Relaxed structures from a DFT study of As on Ga's site at the Ga core of the 30° Shockley partial in GaAs (F-43m)

They can include metastable forms and reference structures, such as a clean host or a free molecule. Learned potentials proposed many of the starting structures, and made any amorphous part.

The defect in the perfect supercell (As289Ga287, charge +1), relaxed in r2SCAN:
576
Lattice="20.8284 -19.6372 0 20.8284 19.6372 0 0 0 16.0337" pbc="T T T"
Ga 20.826 -19.634 0
As 20.827 -17.179 0
Ga 23.141 -16.365 0.001
As 16.202 -13.903 0
As 23.142 -13.909 0.001
Ga 18.516 -13.088 0
Ga 25.455 -13.094 0.002
As 11.572 -10.632 0
As 18.516 -10.633 0
As 25.451 -10.636 0.003
Ga 13.886 -9.817 0
Ga 20.83 -9.818 0
Ga 27.764 -9.822 0.006
As 13.887 -7.362 0
As 20.833 -7.363 0
Ga 9.256 -6.546 0.001
Ga 16.202 -6.547 0
Ga 23.146 -6.544 0
Ga 30.084 -6.493 0.049
As 9.256 -4.091 0
As 16.202 -4.091 0
As 23.146 -4.089 0.001
As 30.115 -4.053 0
Ga 4.626 -3.274 0.001
Ga 11.571 -3.276 0.001
Ga 18.517 -3.276 0.001
Ga 25.46 -3.27 0.002
As 4.626 -0.819 0
As 11.572 -0.82 0.001
As 18.517 -0.821 0
As 25.46 -0.815 0
Ga 6.941 -0.005 0.001
Ga 13.886 -0.005 0
Ga 20.831 -0.001 0.001
As 6.941 2.45 0
As 13.887 2.451 0.001
As 20.831 2.454 0
As 27.772 2.459 0
As 34.715 2.467 0.001
Ga 9.256 3.263 0.003
Ga 16.203 3.262 0
Ga 23.144 3.273 0
Ga 30.086 3.278 0.001
Ga 37.029 3.279 0
As 9.255 5.718 0.002
As 16.203 5.718 0.002
As 23.143 5.729 0
As 30.085 5.734 0
Ga 11.569 6.535 0.006
Ga 18.516 6.541 0.002
Ga 25.457 6.548 0
Ga 32.4 6.549 0
As 11.568 8.993 0
As 18.517 8.998 0.001
As 25.457 9.003 0
Ga 20.831 9.819 0
Ga 27.77 9.82 0
As 20.828 12.274 0.001
As 27.77 12.275 0
Ga 23.143 13.093 0.001
As 23.14 15.548 0
Ga 13.916 9.76 0.051
As 13.928 12.249 0.079
Ga 19.67 -16.363 2.004
As 19.671 -13.907 2.004
As 26.613 -13.912 2.005
Ga 15.043 -13.088 2.005
Ga 21.985 -13.091 2.005
As 15.044 -10.633 2.004
As 21.985 -10.636 2.006
As 28.925 -10.64 2.006
Ga 10.414 -9.817 2.005
Ga 17.358 -9.818 2.005
Ga 24.297 -9.817 2.007
As 10.414 -7.362 2.005
As 17.36 -7.363 2.004
As 24.305 -7.362 2.003
As 31.232 -7.372 2.02
Ga 12.729 -6.546 2.005
Ga 19.674 -6.547 2.004
Ga 26.619 -6.542 2.004
Ga 33.512 -6.491 2.029
As 5.784 -4.091 2.005
As 12.729 -4.091 2.005
As 19.675 -4.092 2.004
As 26.622 -4.087 2.003
As 33.541 -4.05 1.98
Ga 8.098 -3.275 2.005
Ga 15.044 -3.276 2.005
Ga 21.988 -3.273 2.005
Ga 28.935 -3.263 2
Ga 35.868 -3.274 2
As 1.154 -0.817 2.003
As 8.099 -0.821 2.005
As 15.044 -0.821 2.004
As 21.989 -0.818 2.004
As 28.93 -0.809 2.005
As 35.867 -0.815 1.999
Ga 3.469 -0.001 2.005
Ga 10.413 -0.007 2.006
Ga 17.36 -0.006 2.005
Ga 24.302 0.001 2.004
Ga 31.246 0.004 1.999
Ga 38.18 0.002 2.003
As 10.414 2.448 2.006
As 17.36 2.449 2.005
As 3.47 2.454 2.004
As 24.302 2.456 2.004
As 31.243 2.461 2.004
As 38.184 2.458 2.003
Ga 5.784 3.269 2.005
Ga 12.728 3.262 2.007
Ga 19.674 3.27 2.005
Ga 26.615 3.275 2.004
Ga 33.556 3.279 2.005
As 12.73 5.717 2.007
As 19.674 5.726 2.005
As 26.614 5.73 2.004
As 33.557 5.734 2.005
Ga 8.098 6.54 2.005
Ga 15.052 6.507 2.019
Ga 21.987 6.546 2.005
Ga 28.928 6.549 2.005
As 15.067 8.955 2.043
As 21.986 9.002 2.004
As 28.928 9.004 2.004
Ga 10.412 9.803 2.005
Ga 17.364 9.816 2.006
Ga 24.3 9.82 2.005
As 17.341 12.275 1.995
As 24.298 12.275 2.005
Ga 19.663 13.095 2.001
Ga 26.612 13.092 2.005
As 19.663 15.55 1.999
Ga 21.98 16.365 2.003
Ga 20.826 -19.636 4.008
As 20.827 -17.181 4.008
Ga 23.141 -16.364 4.009
As 16.2 -13.906 4.008
As 23.143 -13.909 4.008
Ga 18.514 -13.09 4.008
Ga 25.456 -13.092 4.009
As 11.572 -10.633 4.008
As 18.515 -10.634 4.009
As 25.457 -10.637 4.009
Ga 13.886 -9.817 4.008
Ga 20.828 -9.818 4.01
Ga 27.77 -9.818 4.011
As 13.887 -7.362 4.008
As 20.832 -7.363 4.008
As 27.77 -7.363 4.011
Ga 9.256 -6.546 4.009
Ga 16.202 -6.547 4.009
Ga 23.146 -6.544 4.008
Ga 30.078 -6.536 4.021
As 9.256 -4.091 4.009
As 16.202 -4.092 4.009
As 23.147 -4.09 4.008
As 30.086 -4.083 4.008
As 37.025 -4.084 4.007
Ga 4.625 -3.273 4.008
Ga 11.571 -3.276 4.009
Ga 18.517 -3.277 4.008
Ga 25.461 -3.271 4.008
Ga 32.4 -3.263 4.003
As 4.627 -0.818 4.008
As 11.572 -0.821 4.01
As 18.518 -0.823 4.007
As 25.459 -0.816 4.008
As 32.398 -0.808 4.009
As 39.34 -0.814 4.006
Ga 6.941 -0.002 4.009
Ga 13.886 -0.007 4.01
Ga 20.831 -0.002 4.009
Ga 27.772 0.004 4.009
Ga 34.714 0.003 4.005
As 13.888 2.448 4.01
As 6.942 2.453 4.009
As 20.832 2.453 4.008
As 27.772 2.46 4.009
As 34.714 2.459 4.008
Ga 9.256 3.268 4.01
Ga 16.205 3.255 4.014
Ga 23.145 3.273 4.009
Ga 30.085 3.277 4.008
Ga 37.027 3.276 4.008
As 9.257 5.725 4.009
As 16.21 5.708 4.021
As 23.144 5.728 4.008
As 30.085 5.733 4.008
Ga 11.572 6.539 4.01
Ga 18.518 6.544 4.009
Ga 25.458 6.548 4.008
Ga 32.399 6.549 4.009
As 11.571 8.997 4.011
As 18.519 9.002 4.011
As 25.458 9.003 4.008
Ga 13.883 9.815 4.011
Ga 20.832 9.821 4.009
Ga 27.771 9.82 4.008
As 13.883 12.275 3.997
As 20.822 12.276 4.006
As 27.769 12.275 4.009
Ga 16.196 13.101 4.005
Ga 23.138 13.094 4.008
As 23.139 15.548 4.007
Ga 18.512 16.368 4.007
Ga 19.67 -16.363 6.012
As 19.671 -13.908 6.012
As 26.614 -13.91 6.013
Ga 15.043 -13.089 6.012
Ga 21.985 -13.091 6.013
As 15.043 -10.633 6.012
As 21.986 -10.636 6.013
As 28.928 -10.638 6.014
Ga 10.414 -9.817 6.013
Ga 17.357 -9.818 6.013
Ga 24.299 -9.818 6.013
As 10.414 -7.362 6.013
As 17.36 -7.363 6.013
As 24.3 -7.363 6.013
As 31.243 -7.363 6.015
Ga 12.729 -6.547 6.013
Ga 19.675 -6.546 6.013
Ga 26.612 -6.542 6.015
Ga 33.556 -6.539 6.013
As 5.783 -4.09 6.013
As 12.729 -4.092 6.013
As 19.675 -4.092 6.013
As 26.616 -4.088 6.013
As 33.554 -4.084 6.012
Ga 8.098 -3.274 6.013
Ga 15.044 -3.277 6.013
Ga 21.989 -3.273 6.013
Ga 28.929 -3.268 6.013
Ga 35.868 -3.268 6.012
As 1.155 -0.816 6.012
As 8.099 -0.819 6.013
As 15.045 -0.822 6.013
As 21.988 -0.818 6.013
As 28.929 -0.813 6.013
As 35.869 -0.813 6.011
Ga 3.469 0 6.013
Ga 10.413 -0.004 6.013
Ga 17.362 -0.013 6.013
Ga 24.302 0 6.013
Ga 31.242 0.008 6.012
Ga 38.183 0.002 6.012
As 17.366 2.44 6.013
As 3.47 2.455 6.012
As 10.415 2.452 6.013
As 24.301 2.456 6.013
As 31.242 2.462 6.012
As 38.184 2.458 6.012
Ga 5.784 3.271 6.013
Ga 12.73 3.266 6.013
Ga 19.675 3.27 6.013
Ga 26.614 3.276 6.013
Ga 33.557 3.276 6.012
As 12.73 5.722 6.013
As 19.675 5.727 6.012
As 26.614 5.731 6.012
As 33.557 5.732 6.012
Ga 8.099 6.543 6.013
Ga 15.043 6.541 6.013
Ga 21.989 6.546 6.013
Ga 28.928 6.549 6.013
As 15.044 9.001 6.011
As 21.989 9.002 6.012
As 28.928 9.004 6.012
Ga 10.412 9.819 6.013
Ga 17.358 9.821 6.012
Ga 24.302 9.821 6.012
As 17.351 12.276 6.01
As 24.295 12.276 6.012
Ga 19.667 13.095 6.011
Ga 26.61 13.093 6.013
As 19.669 15.55 6.011
Ga 21.983 16.366 6.013
As 20.827 -17.18 8.016
Ga 23.141 -16.364 8.017
As 16.2 -13.905 8.016
As 23.143 -13.909 8.016
Ga 18.514 -13.089 8.016
Ga 25.456 -13.092 8.017
As 11.572 -10.632 8.016
As 18.515 -10.634 8.016
As 25.457 -10.636 8.017
Ga 13.886 -9.817 8.017
Ga 20.828 -9.818 8.016
Ga 27.77 -9.818 8.016
As 13.887 -7.362 8.017
As 20.833 -7.363 8.018
As 27.771 -7.362 8.017
Ga 9.256 -6.546 8.017
Ga 16.202 -6.546 8.017
Ga 23.147 -6.544 8.019
Ga 30.08 -6.537 8.011
As 9.256 -4.091 8.017
As 16.202 -4.092 8.017
As 23.147 -4.089 8.018
As 30.087 -4.083 8.018
As 37.026 -4.083 8.016
Ga 4.626 -3.273 8.017
Ga 11.571 -3.276 8.017
Ga 18.517 -3.277 8.018
Ga 25.461 -3.271 8.02
Ga 32.4 -3.262 8.021
As 4.627 -0.818 8.017
As 11.572 -0.821 8.017
As 18.518 -0.823 8.019
As 25.459 -0.816 8.018
As 32.399 -0.807 8.016
As 39.34 -0.814 8.017
Ga -0.002 0.002 8.017
Ga 6.941 -0.002 8.017
Ga 13.886 -0.007 8.017
Ga 20.831 -0.002 8.018
Ga 27.772 0.005 8.017
Ga 34.715 0.004 8.019
As 13.888 2.449 8.016
As 6.942 2.454 8.017
As 20.831 2.454 8.017
As 27.772 2.46 8.016
As 34.714 2.46 8.016
Ga 9.256 3.269 8.017
Ga 16.205 3.256 8.012
Ga 23.145 3.273 8.018
Ga 30.085 3.278 8.017
Ga 37.028 3.276 8.016
As 9.257 5.725 8.017
As 16.209 5.709 8.005
As 23.144 5.729 8.017
As 30.085 5.734 8.017
Ga 11.572 6.54 8.016
Ga 18.518 6.543 8.016
Ga 25.458 6.548 8.017
Ga 32.399 6.55 8.016
As 11.572 8.997 8.014
As 18.52 9.001 8.012
As 25.457 9.003 8.017
Ga 13.883 9.817 8.011
Ga 20.833 9.821 8.015
Ga 27.77 9.821 8.017
As 13.885 12.277 8.027
As 20.822 12.276 8.017
As 27.77 12.276 8.016
Ga 16.198 13.101 8.016
Ga 23.139 13.095 8.018
As 23.139 15.549 8.017
Ga 18.513 16.368 8.017
Ga 19.67 -16.363 10.021
As 19.671 -13.907 10.02
As 26.612 -13.912 10.021
Ga 15.043 -13.088 10.02
Ga 21.985 -13.091 10.02
As 15.044 -10.633 10.021
As 21.985 -10.635 10.02
As 28.925 -10.64 10.02
Ga 10.414 -9.817 10.021
Ga 17.358 -9.817 10.021
Ga 24.297 -9.817 10.019
As 10.414 -7.361 10.021
As 17.36 -7.362 10.021
As 24.307 -7.362 10.024
As 31.236 -7.369 10.011
Ga 12.729 -6.546 10.021
Ga 19.674 -6.546 10.022
Ga 26.621 -6.541 10.026
Ga 33.515 -6.487 9.995
As 5.784 -4.09 10.021
As 12.729 -4.091 10.021
As 19.675 -4.092 10.022
As 26.622 -4.087 10.024
As 33.542 -4.047 10.045
Ga 8.098 -3.275 10.021
Ga 15.044 -3.276 10.022
Ga 21.988 -3.272 10.022
Ga 28.936 -3.262 10.026
Ga 35.87 -3.273 10.023
As 1.155 -0.817 10.021
As 8.099 -0.82 10.021
As 15.044 -0.82 10.022
As 21.989 -0.817 10.022
As 28.931 -0.808 10.02
As 35.868 -0.813 10.024
Ga 3.469 -0.001 10.021
Ga 10.413 -0.006 10.021
Ga 17.359 -0.005 10.022
Ga 24.302 0.001 10.022
Ga 31.247 0.005 10.026
Ga 38.181 0.003 10.021
As 10.414 2.449 10.02
As 17.36 2.45 10.021
As 3.47 2.454 10.021
As 24.302 2.457 10.021
As 31.243 2.462 10.02
As 38.184 2.459 10.02
Ga 5.784 3.27 10.021
Ga 12.728 3.263 10.02
Ga 19.673 3.27 10.021
Ga 26.615 3.275 10.022
Ga 33.556 3.28 10.02
As 12.729 5.718 10.019
As 19.674 5.726 10.02
As 26.614 5.731 10.021
As 33.557 5.735 10.02
Ga 8.098 6.54 10.022
Ga 15.052 6.507 10.007
Ga 21.987 6.546 10.021
Ga 28.928 6.55 10.021
As 15.071 8.954 9.975
As 21.986 9.002 10.02
As 28.928 9.005 10.021
Ga 10.412 9.805 10.019
Ga 17.367 9.817 10.017
Ga 24.3 9.82 10.021
As 17.345 12.276 10.025
As 24.298 12.275 10.02
Ga 19.667 13.096 10.022
Ga 26.613 13.092 10.021
As 19.665 15.551 10.024
Ga 21.981 16.366 10.022
As 13.936 12.248 11.937
Ga 20.827 -19.634 12.025
As 20.827 -17.179 12.025
Ga 23.141 -16.365 12.025
As 16.202 -13.902 12.024
As 23.141 -13.909 12.024
Ga 18.516 -13.088 12.025
Ga 25.455 -13.093 12.024
As 11.572 -10.632 12.025
As 18.516 -10.633 12.025
As 25.452 -10.636 12.022
Ga 13.886 -9.817 12.025
Ga 20.83 -9.817 12.025
Ga 27.765 -9.821 12.021
As 13.887 -7.362 12.025
As 20.833 -7.362 12.026
As 27.787 -7.361 12.034
Ga 9.256 -6.546 12.025
Ga 16.202 -6.546 12.026
Ga 23.147 -6.544 12.026
Ga 30.088 -6.489 11.982
As 9.257 -4.091 12.025
As 16.202 -4.091 12.026
As 23.146 -4.089 12.025
As 37.012 -4.051 12.049
As 30.116 -4.049 12.027
Ga 4.626 -3.274 12.025
Ga 11.571 -3.276 12.026
Ga 18.517 -3.276 12.026
Ga 25.46 -3.27 12.025
As 4.627 -0.819 12.025
As 11.572 -0.82 12.026
As 18.517 -0.821 12.026
As 25.46 -0.815 12.026
As 32.402 -0.805 12.027
As 39.341 -0.809 12.025
Ga 6.941 -0.005 12.025
Ga 13.886 -0.005 12.026
Ga 20.831 -0.001 12.026
Ga 27.775 0.003 12.028
Ga 34.71 0.013 12.03
As 6.94 2.45 12.025
As 13.886 2.451 12.026
As 20.831 2.454 12.025
As 27.772 2.459 12.025
As 34.715 2.469 12.023
Ga 9.255 3.263 12.025
Ga 16.202 3.263 12.027
Ga 23.144 3.273 12.026
Ga 30.086 3.279 12.024
Ga 37.029 3.28 12.025
As 9.255 5.718 12.024
As 16.204 5.718 12.024
As 23.144 5.729 12.025
As 30.085 5.735 12.024
Ga 11.569 6.534 12.023
Ga 18.516 6.541 12.024
Ga 25.457 6.548 12.025
Ga 32.4 6.55 12.025
As 11.57 8.992 12.02
As 18.517 8.998 12.022
As 25.457 9.003 12.025
Ga 13.918 9.76 11.963
Ga 20.831 9.82 12.025
Ga 27.77 9.82 12.025
As 20.829 12.275 12.023
As 27.77 12.275 12.025
Ga 16.242 13.145 12.047
Ga 23.143 13.094 12.024
As 23.14 15.548 12.025
Ga 18.505 16.374 12.028
Ga 32.463 -3.266 12.134
Ga 19.67 -16.361 14.029
As 19.672 -13.905 14.029
As 26.599 -13.927 14.029
Ga 15.044 -13.088 14.029
Ga 21.986 -13.091 14.03
As 28.876 -10.683 14.03
As 15.044 -10.632 14.029
As 21.987 -10.635 14.029
Ga 31.174 -9.876 14.026
Ga 10.414 -9.817 14.03
Ga 17.359 -9.817 14.03
Ga 24.3 -9.817 14.03
As 10.414 -7.362 14.03
As 17.36 -7.362 14.03
As 24.306 -7.362 14.03
As 31.149 -7.388 14.032
Ga 12.729 -6.547 14.03
Ga 19.675 -6.546 14.03
Ga 26.617 -6.537 14.031
As 33.557 -4.3 14.03
As 5.784 -4.09 14.03
As 12.729 -4.091 14.03
As 19.675 -4.091 14.03
As 26.617 -4.085 14.03
Ga 8.098 -3.275 14.03
Ga 15.044 -3.276 14.03
Ga 21.989 -3.272 14.03
Ga 28.932 -3.274 14.03
Ga 35.745 -3.265 14.028
As 1.153 -0.818 14.029
As 8.099 -0.819 14.03
As 15.044 -0.82 14.03
As 21.988 -0.817 14.03
As 28.935 -0.814 14.03
As 35.867 -0.805 14.028
Ga 3.467 -0.005 14.03
Ga 10.414 -0.005 14.03
Ga 17.36 -0.006 14.03
Ga 24.302 0.001 14.03
Ga 31.25 0.012 14.03
Ga 38.178 0.004 14.029
As 3.464 2.449 14.029
As 17.361 2.449 14.03
As 10.415 2.451 14.03
As 24.302 2.456 14.03
As 31.241 2.467 14.029
As 38.185 2.462 14.029
Ga 5.777 3.258 14.03
Ga 12.729 3.269 14.031
Ga 19.674 3.27 14.03
Ga 26.615 3.276 14.03
Ga 33.557 3.279 14.029
As 12.729 5.726 14.031
As 19.672 5.726 14.03
As 26.614 5.731 14.029
As 33.557 5.736 14.029
Ga 8.082 6.508 14.03
Ga 15.048 6.535 14.03
Ga 21.987 6.545 14.03
Ga 28.928 6.549 14.03
As 15.046 8.992 14.025
As 21.986 9.001 14.029
As 28.928 9.004 14.029
Ga 17.359 9.803 14.029
Ga 24.3 9.82 14.03
As 12.73 11.748 14.024
As 17.373 12.266 14.027
As 24.298 12.275 14.029
Ga 19.683 13.099 14.03
Ga 26.612 13.092 14.03
As 19.668 15.553 14.029
Ga 21.983 16.365 14.03
Ga 32.46 -3.267 15.927
As 27.784 -7.362 16.029
As 37.012 -4.05 16.006
As 32.401 -0.807 16.031
As 39.341 -0.809 16.032
Ga 27.775 0.003 16.031
Ga 34.71 0.012 16.027
Ga 16.238 13.146 16.007
Ga 18.505 16.374 16.03
